Relaxed structures from a DFT study of an interstitial O2 molecule in amorphous InGaZnO4 (cooled at 270 K/ps)

They can include metastable forms and reference structures, such as a clean host or a free molecule. Learned potentials proposed many of the starting structures, and made any amorphous part.

A periodic cell (Ga24In24O98Zn24, charge -2), relaxed in HSE06:
170
Lattice="12.8965 0 0 0 12.8965 0 0 0 12.8965" pbc="T T T"
O 12.307 7.099 0.019
In 8.701 0.385 0.126
O 0.655 0.546 0.094
Ga 8.726 5.694 0.132
O 2.523 9.089 0.078
In 12.873 2.519 0.235
O 0.531 4.619 0.171
Zn 10.493 7.811 0.195
O 6.293 2.412 0.266
Zn 5.466 4.307 0.377
Ga 3.147 7.395 0.543
In 3.412 11.02 0.563
O 7.041 5.448 0.721
O 10.509 9.65 0.783
Zn 8.618 10.016 0.796
O 5.225 10.13 0.87
Ga 0.254 11.906 0.911
In 11.643 5.263 1.114
O 4.827 7.471 1.221
O 8.932 1.988 1.398
O 4.396 0.028 1.511
Zn 3.357 1.869 1.484
O 9.898 6.384 1.466
O 4.054 3.917 1.629
O 7.433 8.764 1.633
In 2.064 4.657 1.677
O 1.817 11.409 1.732
In 6.291 11.765 1.654
O 8.485 11.777 1.67
O 1.505 2.569 1.813
O 11.683 3.263 1.815
O 1.957 6.715 1.791
In 7.068 2.375 2.175
O 11.92 11.734 2.206
O 12.862 9.076 2.32
Ga 10.252 2.515 2.545
Zn 6.642 5.831 2.53
Zn 4.906 8.939 2.603
Ga 11.172 9.971 2.574
O 6.82 0.498 3.003
O 12.103 5.993 3.103
Zn 0.602 7.342 3.058
Zn 1.434 10.148 3.117
O 10.489 0.895 3.449
Zn 10.181 6.778 3.416
Zn 8.003 8.46 3.414
O 3.129 9.211 3.364
O 6.634 3.851 3.46
O 10.049 8.722 3.497
O 5.396 11.136 3.54
O 3.508 1.959 3.602
O 5.065 5.953 3.627
O 8.1 6.478 3.639
In 8.728 12.431 3.735
In 4.479 3.944 3.795
O 2.178 4.444 3.813
In 4.717 0.215 3.857
In 1.312 2.293 3.904
O 9.566 3.434 3.997
Ga 11.844 12.589 3.995
O 0.745 0.174 4.106
O 10.637 11.161 4.151
O 8.035 10.486 4.346
O 6.007 8.564 4.356
Zn 11.838 4.84 4.645
O 12.341 2.942 4.737
Ga 6.305 10.332 4.935
In 8.264 4.867 4.961
O 1.303 7.651 5.006
Ga 5.581 6.879 5.095
Ga 2.966 8.684 5.061
O 0.92 10.392 5.115
O 5.498 1.622 5.259
O 10.27 5.859 5.316
O 8.53 0.835 5.42
In 10.323 1.976 5.425
O 3.381 12.492 5.415
In 2.304 5.548 5.546
In 9.749 9.801 5.487
Ga 1.578 12.133 5.478
O 3.829 7.119 5.699
O 11.548 0.279 5.895
Zn 3.727 2.099 5.92
O 3.98 4.127 5.946
O 1.673 2.269 6.042
Ga 7.086 1.748 6.131
O 11.427 8.64 6.139
Ga 0.328 8.877 6.11
O 6.822 6.115 6.19
O 0.238 5.04 6.273
O 8.837 8.195 6.444
O 7.789 3.454 6.467
O 6.098 11.107 6.533
Ga 0.026 3.166 6.59
O 3.353 9.599 6.582
Ga 10.295 7.057 6.749
Zn 4.193 11.355 6.849
O 11.016 3.145 6.99
O 9.301 11.148 7.035
O 1.315 12.463 7.262
Ga 7.584 7.431 7.541
Zn 3.947 7.91 7.516
In 11.004 12.09 7.522
O 2.458 5.599 7.634
Zn 7.54 11.854 7.621
O 6.735 0.899 7.725
Zn 1.922 1.329 7.85
Zn 6.89 4.657 7.788
O 8.873 5.938 7.78
O 5.872 8.132 7.763
O 0.828 8.3 7.841
Ga 3.781 4.244 7.897
O 3.806 2.181 7.96
In 0.47 6.201 8.04
In 9.844 4.211 8.314
O 11.366 6.892 8.281
O 0.559 2.731 8.423
O 12.266 10.712 8.506
O 5.238 5.09 8.595
O 4.205 12.381 8.599
Ga 5.197 1.06 8.674
Ga 0.992 11.52 8.808
O 10.646 0.472 9.11
O 8.014 3.604 9.199
In 11.968 8.711 9.235
O 7.778 8.288 9.288
O 3.776 7.746 9.415
O 2.314 10.466 9.472
O 7.881 11.988 9.538
Ga 5.848 8.503 9.59
O 3.057 4.076 9.745
O 0.881 0.198 9.782
Ga 1.264 3.801 9.836
Zn 2.115 8.552 9.758
O 10.9 3.451 9.857
O 0.45 5.393 9.937
In 12.116 1.696 9.993
Ga 3.915 11.205 9.98
Ga 9.201 0.125 10.194
O 5.414 10.207 10.213
O 5.448 1.614 10.405
In 4.359 5.954 10.475
O 8.237 4.119 10.564
O 10.482 9.231 10.584
O 0.518 8.248 10.715
Ga 8.791 8.508 10.746
Zn 4.059 2.962 10.945
Zn 6.954 11.198 11.017
O 0.939 2.531 11.109
O 5.791 7.432 11.111
O 8.617 1.607 11.229
Zn 6.862 2.831 11.178
Ga 9.876 3.118 11.377
O 5.304 4.35 11.401
In 2.001 0.636 11.47
O 3.481 12.009 11.595
Zn 0.795 6.17 11.686
O 9.754 12.096 11.723
O 11.24 1.899 11.942
O 7.779 9.63 11.892
Zn 10.939 10.65 11.889
O 2.813 6.308 11.974
O 9.036 7.159 11.95
Zn 5.206 0.825 12.427
O 3.455 1.805 12.366
O 12.797 10.775 12.379
O 6.726 12.471 12.538
O 9.966 4.409 12.67
In 6.263 8.34 12.881
In 0.477 8.874 12.861
